Relaxed surfaces of Mg3As2I12 (P-3)

Miller indices refer to the conventional cell with roughly a = 7.3 Å, c = 15.0 Å. A slab's termination, or an adsorbate's site, needn't be the most stable one. Unless it was free, the lattice is the bulk crystal's, which may come from another functional.

A (0001) slab (2 As, 12 I and 3 Mg atoms), relaxed in r2SCAN with the first 6 atoms held:
17
Lattice="7.2781 0 0 -3.639 6.303 0 0 0 25.0912" pbc="T T F"
I -1.172 2.207 10.797
I 2.314 4.184 10.797
I -1.141 6.215 10.797
I 4.854 0.006 14.609
I 1.217 2.097 14.609
I 4.846 4.201 14.609
I 4.78 0.088 7.161
I 1.326 2.119 7.161
I 4.811 4.095 7.161
As 3.639 2.101 8.394
As 0 4.202 9.56
Mg 0 0 16.269
Mg 3.639 2.101 16.275
Mg 0 4.202 16.263
I -1.207 2.102 17.932
I 2.422 4.206 17.932
I -1.215 6.297 17.932

A (11-24) slab (10 As, 60 I and 15 Mg atoms), relaxed in r2SCAN:
85
Lattice="12.606 0 0 0 20.6049 0 0 0 28.8511" pbc="T T F"
I 2.175 5.757 6.906
I 6.159 5.656 6.961
I 6.301 15.144 7.514
I 2.103 15.151 7.509
I 10.504 15.174 7.495
As 4.121 5.62 8.584
I 8.478 2.136 8.859
Mg 4.201 15.583 9.326
Mg 8.407 15.595 9.315
Mg 12.603 15.597 9.311
I 4.193 8.049 9.498
As 8.411 4.608 9.59
I 8.51 8.215 9.64
I 12.507 8.238 9.688
I 4.202 18.371 9.834
I 8.406 18.383 9.837
I 12.604 18.382 9.837
I 6.395 4.627 11.216
I 10.409 4.67 11.274
As 10.481 8.172 11.342
I 2.106 4.783 11.44
I 2.091 15.124 11.414
I 6.312 15.129 11.419
I 10.506 15.123 11.402
Mg 2.101 18.011 11.889
Mg 6.301 18.012 11.896
Mg 10.507 18.011 11.899
I 10.466 10.681 12.122
As 2.093 7.288 12.206
I 2.199 10.746 12.327
I 6.19 10.767 12.334
I 2.105 0.31 12.386
I 6.3 0.298 12.393
I 10.507 0.297 12.401
I 0.09 7.235 13.882
I 4.104 7.237 13.888
I 0.007 17.721 13.919
I 4.198 17.714 13.916
I 8.401 17.718 13.92
I 8.424 7.407 14.036
As 4.192 10.699 14.029
Mg 0 0 14.426
Mg 4.206 -0.001 14.426
Mg 8.4 0.001 14.425
As 8.414 9.906 14.822
I 4.182 13.197 14.815
I 4.205 2.887 14.931
I 8.408 2.891 14.935
I 12.598 2.884 14.932
I 8.502 13.367 14.963
I 12.516 13.37 14.969
I 2.099 20.308 16.45
I 6.416 9.838 16.517
I 10.407 9.859 16.524
I 6.306 20.307 16.458
I 10.501 20.295 16.465
As 10.513 13.317 16.645
I 2.14 9.924 16.729
Mg 2.099 2.594 16.952
Mg 6.305 2.593 16.955
Mg 10.505 2.594 16.962
I 2.1 5.482 17.449
I 6.294 5.476 17.432
I 10.515 5.48 17.437
I 10.5 15.822 17.411
As 2.125 12.432 17.509
I 2.197 15.935 17.577
I 6.211 15.978 17.635
I 0.002 2.223 19.014
I 4.2 2.222 19.014
I 8.404 2.234 19.017
I 0.099 12.367 19.163
I 4.096 12.389 19.211
As 4.195 15.997 19.261
I 8.413 12.556 19.353
Mg 0.003 5.008 19.54
Mg 4.199 5.01 19.536
Mg 8.405 5.021 19.525
I 4.128 18.468 19.992
As 8.485 14.985 20.267
I 6.305 5.461 21.337
I 10.503 5.454 21.342
I 2.102 5.431 21.357
I 10.431 14.847 21.945
I 6.447 14.949 21.89

A (0001) slab (2 As, 12 I and 3 Mg atoms), relaxed in r2SCAN:
17
Lattice="7.2781 0 0 -3.639 6.303 0 0 0 27.7372" pbc="T T F"
As 0 4.202 7.241
I -1.167 2.198 8.351
I 2.319 4.194 8.351
I -1.153 6.215 8.351
I 4.853 0.006 12.208
I 1.218 2.097 12.208
I 4.846 4.2 12.208
Mg 0 0 13.869
Mg 3.639 2.101 13.875
Mg 0 4.202 13.863
I -1.207 2.103 15.53
I 2.421 4.206 15.53
I -1.214 6.297 15.53
I 4.792 0.088 19.386
I 1.32 2.109 19.386
I 4.806 4.105 19.386
As 3.639 2.101 20.496

A (10-13) slab (6 As, 36 I and 9 Mg atoms), relaxed in r2SCAN with the first 23 atoms held:
51
Lattice="7.2781 0 0 3.639 23.8795 0 0 0 27.9158" pbc="T T F"
I 4.854 7.897 11.707
Mg 3.639 10.574 11.747
I 2.422 13.252 11.772
I 4.965 18.918 12.217
I 6.137 0.503 12.595
As 3.639 22.034 12.846
I 1.207 6.227 12.995
Mg 7.278 8.906 13.026
I 6.071 11.586 13.057
As 7.278 19.658 13.206
I 8.419 17.31 13.457
I 5.953 22.774 13.835
I 4.856 4.561 14.28
Mg 3.639 7.239 14.304
I 2.424 9.916 14.345
I 4.811 15.492 14.859
I 9.745 21.209 15.042
I 1.215 2.906 15.556
Mg 7.278 5.583 15.597
I 6.061 8.261 15.622
I 8.604 13.927 16.066
I 6.137 19.391 16.445
As 7.278 17.043 16.695
I 1.092 1.582 7.076
I 8.78 13.08 7.805
I 4.916 0.032 8.334
I 2.473 5.618 8.753
As 3.575 3.296 8.977
I 5.006 10.982 9.071
As 7.221 0.778 9.282
Mg 3.717 13.418 9.324
I 4.749 22.327 9.566
I 5.925 3.971 9.898
I 5.889 14.869 10.088
Mg 7.326 12.342 10.275
I 8.539 9.599 10.412
I 8.441 20.476 11.006
I 2.456 2.385 11.135
I 4.905 1.251 16.63
Mg 3.604 3.979 16.821
I 2.408 6.633 16.9
As 3.675 14.588 17.015
I 4.758 12.258 17.257
I 9.582 17.792 17.671
Mg 7.239 2.076 18.236
I 6.015 4.853 18.181
I 5.059 23.425 18.35
I 6.128 16.234 18.906
Mg 3.6 0.996 19.065
I 2.291 3.414 19.473
I 5.785 1.268 20.643

A (2-1-14) slab (10 As, 60 I and 15 Mg atoms), relaxed in r2SCAN with the first 51 atoms held:
85
Lattice="12.606 0 0 0 20.6049 0 0 0 30.4667" pbc="T T F"
I 6.391 18.531 12.181
I 10.399 18.509 12.203
As 8.404 20.212 12.246
I 2.097 8.286 12.346
I 6.309 8.288 12.344
I 10.504 8.294 12.339
I 2.119 18.401 12.311
Mg 0 10.322 12.658
Mg 4.202 10.318 12.654
Mg 8.404 10.326 12.662
I 10.487 2.243 13.004
I 2.102 12.35 12.977
I 6.297 12.356 12.971
I 10.509 12.357 12.97
As 4.202 0.432 13.07
I 2.207 2.135 13.113
I 6.215 2.113 13.135
I 4.096 15.938 14.778
I 0.088 15.96 14.756
As 2.101 17.641 14.821
I 0.006 5.717 14.92
I 4.201 5.723 14.914
I 8.4 5.716 14.922
I 8.422 15.83 14.887
Mg 10.505 7.747 15.229
Mg 2.101 7.755 15.237
Mg 6.303 7.751 15.233
I 4.206 9.787 15.545
I 12.6 9.785 15.547
I 8.405 9.779 15.552
As 10.505 18.466 15.645
I 4.184 20.277 15.58
I 12.518 20.147 15.71
I 8.51 20.169 15.688
I 6.391 13.39 17.332
I 10.399 13.368 17.354
As 8.404 15.07 17.397
I 2.097 3.145 17.497
I 6.309 3.147 17.495
I 10.504 3.152 17.49
I 2.119 13.259 17.462
Mg 0 5.18 17.809
Mg 4.202 5.176 17.805
Mg 8.404 5.185 17.813
I 2.102 7.209 18.128
I 6.297 7.214 18.123
I 10.509 7.216 18.121
As 4.202 15.896 18.221
I 10.487 17.706 18.155
I 2.207 17.598 18.264
I 6.215 17.576 18.286
I 2.213 2.972 7.077
I 0.128 0.581 9.53
As 2.137 2.216 9.541
I 4.134 0.536 9.585
I 8.435 0.341 9.729
I 0.004 10.804 9.733
I 4.199 10.799 9.736
I 8.403 10.8 9.736
I 4.205 14.716 9.817
I 8.404 14.718 9.823
I 12.604 14.721 9.818
Mg 2.099 12.888 10.197
Mg 6.305 12.88 10.192
Mg 10.505 12.884 10.193
As 10.445 3.127 10.554
I 8.465 4.782 10.604
I 12.456 4.793 10.59
I 0.149 10.709 19.877
I 4.141 10.721 19.862
As 2.161 12.375 19.913
Mg 2.101 2.619 20.274
Mg 6.301 2.622 20.275
Mg 10.507 2.615 20.27
I 0.002 0.781 20.649
I 4.202 0.784 20.643
I 8.401 0.787 20.649
I 4.203 4.702 20.731
I 8.407 4.704 20.731
I 12.602 4.699 20.734
I 4.17 15.162 20.738
As 10.469 13.286 20.926
I 12.478 14.921 20.937
I 8.472 14.967 20.882
I 10.393 12.53 23.389
